Relaxed structures: P-3m1 MgBr2(0001) on Pmc21 InGaN2(010) [wurtzite (10-10)]

3 cells of MgBr2(0001) on 2 of InGaN2(010), with [01-10] along [10-1]; the film is strained by +0.9% and −5.0% in the plane and +1.6% along its normal. The learned potential PET-MAD placed the film on the substrate, for up to three pairs of terminations. DFT then relaxed up to 6 Å on each side of the interface, with the rest of the substrate held and the rest of the film rigid, and the same atoms of each slab alone.

The interface (18 Br, 16 Ga, 16 In, 9 Mg and 32 N atoms), relaxed in r2SCAN+rVV10:
91
Lattice="3.3411 5.4497 0 -3.3411 5.4497 0 0 0 53.76" pbc="T T F"
N 0.001 3.218 6.969
N 0.001 8.668 6.969
In -0.001 5.247 7.195
In -0.001 10.697 7.195
Ga -1.669 8.164 7.807
Ga 1.672 8.164 7.807
N -1.672 6.226 8.009
N 1.67 6.226 8.009
N -1.671 3.503 9.661
N 1.67 3.503 9.661
Ga -1.67 5.433 9.832
Ga 1.671 5.433 9.832
N 0 0.567 10.685
In 0 2.741 10.73
N 0 6.016 10.685
In 0 8.19 10.73
N 0 3.278 12.832
In 0 5.449 12.766
N 0 8.728 12.832
In 0 10.898 12.766
Ga -1.671 8.167 13.741
Ga 1.671 8.167 13.741
N -1.671 6.223 13.84
N 1.671 6.223 13.84
N -1.671 3.499 15.518
N 1.671 3.499 15.518
Ga -1.671 5.442 15.616
Ga 1.671 5.442 15.616
N 0 0.553 16.525
N 0 6.003 16.525
In 0 2.724 16.591
In 0 8.173 16.591
In 0 5.449 18.615
In 0 10.898 18.615
N 0 3.278 18.681
N 0 8.728 18.681
Ga -1.671 8.167 19.59
Ga 1.671 8.167 19.59
N -1.671 6.223 19.688
N 1.671 6.223 19.688
N -1.671 3.499 21.366
N 1.671 3.499 21.366
Ga -1.671 5.442 21.465
Ga 1.671 5.442 21.465
N 0 0.553 22.374
In 0 2.724 22.44
N 0 6.003 22.374
In 0 8.173 22.44
In -0.001 0.016 24.476
N 0.001 3.291 24.525
In -0.001 5.465 24.476
N -0.002 8.741 24.525
Ga -1.671 8.16 25.389
Ga 1.67 8.161 25.387
N -1.671 6.229 25.537
N 1.67 6.229 25.536
N -1.671 3.509 27.197
N 1.669 3.508 27.209
Ga -1.671 5.452 27.386
Ga 1.669 5.452 27.385
In -0.005 2.553 28.048
In 0.003 8.006 28.049
N -0.003 0.506 28.22
N 0 5.959 28.221
Br -1.665 2.87 31.096
Br 1.675 4.66 31.122
Br -1.667 6.502 31.164
Mg -2.814 4.693 32.647
Mg 0.533 6.475 32.633
Mg 0.586 2.863 32.689
Br -0.605 1.051 34.177
Br -0.59 4.669 34.181
Br -0.547 8.312 34.196
Br -1.752 2.871 37.479
Br 1.589 4.688 37.479
Br -1.752 6.505 37.479
Mg 0.466 2.872 39.004
Mg 0.466 6.505 39.004
Mg 0.466 10.138 39.004
Br -0.658 4.688 40.528
Br 2.683 6.504 40.528
Br -0.658 8.321 40.528
Br 1.526 4.684 43.812
Br -1.815 6.501 43.812
Br 1.526 8.317 43.812
Mg 0.396 2.869 45.337
Mg 0.396 6.502 45.337
Mg 0.396 10.135 45.337
Br -0.73 4.684 46.867
Br 2.611 6.5 46.867
Br -0.73 8.317 46.867

The strained slab of P-3m1 MgBr2(0001) alone (18 Br and 9 Mg atoms), relaxed in r2SCAN+rVV10:
27
Lattice="3.3411 5.4497 0 -3.3411 5.4497 0 0 0 28.8" pbc="T T F"
Br -1.679 2.875 6.531
Br 1.661 4.69 6.529
Br -1.68 6.508 6.531
Mg 0.53 2.877 8.063
Mg -2.809 4.693 8.062
Mg 0.531 6.508 8.062
Br -0.597 1.057 9.589
Br -0.593 4.693 9.59
Br -0.595 8.325 9.589
Br 1.575 4.695 12.882
Br -1.766 6.512 12.882
Br 1.575 8.328 12.882
Mg 0.452 2.879 14.408
Mg 0.452 6.512 14.408
Mg 0.452 10.145 14.408
Br -0.672 4.695 15.931
Br 2.669 6.511 15.931
Br -0.672 8.328 15.931
Br 1.512 4.691 19.215
Br -1.829 6.508 19.215
Br 1.512 8.325 19.215
Mg 0.382 2.876 20.74
Mg 0.382 6.509 20.74
Mg 0.382 10.143 20.74
Br -0.744 4.691 22.271
Br 2.597 6.507 22.271
Br -0.744 8.324 22.271

The interface (18 Br, 16 Ga, 16 In, 9 Mg and 32 N atoms), relaxed in r2SCAN+rVV10:
91
Lattice="3.3411 5.4497 0 -3.3411 5.4497 0 0 0 53.76" pbc="T T F"
N -1.671 3.511 6.794
N 1.67 3.511 6.794
Ga -1.673 5.277 7.159
Ga 1.668 5.277 7.159
N -0.003 0.595 7.743
In 0.001 2.744 7.741
N -0.003 6.044 7.743
In 0.001 8.194 7.741
N -0.002 3.261 9.905
In -0.003 5.421 9.894
N -0.002 8.711 9.905
In -0.003 10.87 9.894
Ga -1.671 2.728 10.807
Ga 1.67 2.728 10.807
N -1.673 6.23 10.917
N 1.668 6.23 10.917
N -1.671 3.499 12.596
N 1.671 3.499 12.596
Ga -1.671 5.442 12.694
Ga 1.671 5.442 12.694
N 0 0.553 13.603
N 0 6.003 13.603
In 0 2.724 13.669
In 0 8.173 13.669
In 0 5.449 15.693
In 0 10.898 15.693
N 0 3.278 15.759
N 0 8.728 15.759
Ga -1.671 8.167 16.668
Ga 1.671 8.167 16.668
N -1.671 6.223 16.766
N 1.671 6.223 16.766
N -1.671 3.499 18.444
N 1.671 3.499 18.444
Ga -1.671 5.442 18.543
Ga 1.671 5.442 18.543
N 0 0.553 19.452
In 0 2.724 19.518
N 0 6.003 19.452
In 0 8.173 19.518
In 0 5.449 21.541
In 0 10.898 21.541
N 0 3.278 21.607
N 0 8.728 21.607
Ga -1.671 8.167 22.516
Ga 1.671 8.167 22.516
N -1.671 6.223 22.615
N 1.671 6.223 22.615
N -1.673 3.508 24.291
N 1.67 3.508 24.291
Ga -1.672 5.457 24.404
Ga 1.669 5.457 24.404
N -0.002 0.545 25.298
In -0.001 2.701 25.314
N -0.001 5.996 25.3
In -0.001 8.151 25.318
In -0.005 0.013 27.463
N -0.003 3.322 27.453
In -0.003 5.467 27.469
N -0.003 8.768 27.469
Ga -1.678 8.004 28.051
Ga 1.673 8.005 28.054
N -1.678 6.235 28.414
N 1.67 6.237 28.416
Br -0.013 3.005 31.222
Br -0.013 6.64 31.301
Br -0.013 10.248 31.252
Mg -1.151 4.822 32.782
Mg 2.188 6.623 32.767
Mg -1.118 8.448 32.814
Br 1.068 4.808 34.314
Br -2.292 6.635 34.307
Br 1.097 8.451 34.326
Br -0.111 3.013 37.598
Br -0.111 6.646 37.598
Br -0.111 10.279 37.598
Mg -1.235 4.83 39.123
Mg 2.106 6.646 39.123
Mg -1.235 8.463 39.123
Br 0.983 4.829 40.647
Br -2.358 6.645 40.647
Br 0.983 8.462 40.647
Br -0.174 3.009 43.931
Br -0.175 6.642 43.931
Br -0.175 10.275 43.931
Mg -1.305 4.827 45.456
Mg 2.036 6.643 45.456
Mg -1.305 8.46 45.456
Br 0.91 4.825 46.986
Br -2.431 6.641 46.986
Br 0.91 8.458 46.986
